Relaxed structures: MgBr2 on HfSe2

In the stack, the two sheets are strained by up to about 3% to share a cell.

The stack (Br14Hf7Mg7Se14), relaxed in r2SCAN+rVV10:
42
Lattice="10.0226 0 0 5.0113 8.6798 0 0 0 23.7083" pbc="T T F"
Se 4.296 0.827 7.014
Se 10.738 2.068 7.014
Se 7.159 3.307 7.014
Se 3.58 4.546 7.014
Se 10.023 5.787 7.014
Se 6.444 7.026 7.014
Se 12.885 8.266 7.014
Hf 0 0 8.556
Hf 6.443 1.24 8.556
Hf 2.864 2.481 8.556
Hf 9.307 3.72 8.557
Hf 5.728 4.959 8.556
Hf 12.17 6.2 8.557
Hf 8.591 7.44 8.556
Se 2.146 0.417 10.092
Se 8.588 1.652 10.097
Se 5.012 2.893 10.103
Se 11.453 4.133 10.102
Se 7.878 5.375 10.098
Se 4.297 6.61 10.091
Se 10.739 7.853 10.102
Br 6.037 0.997 13.681
Br 9.623 2.238 13.687
Br 3.174 3.476 13.682
Br 6.749 4.716 13.686
Br 10.332 5.956 13.68
Br 13.91 7.201 13.693
Br 7.471 8.432 13.693
Mg 0.31 0.164 15.215
Mg 3.881 1.411 15.211
Mg 7.469 2.65 15.193
Mg 11.051 3.892 15.209
Mg 4.603 5.13 15.212
Mg 8.192 6.374 15.212
Mg 11.762 7.606 15.208
Br 8.184 0.585 16.717
Br 1.742 1.823 16.718
Br 5.322 3.063 16.717
Br 8.901 4.303 16.716
Br 12.48 5.543 16.717
Br 6.038 6.782 16.717
Br 9.618 8.024 16.718
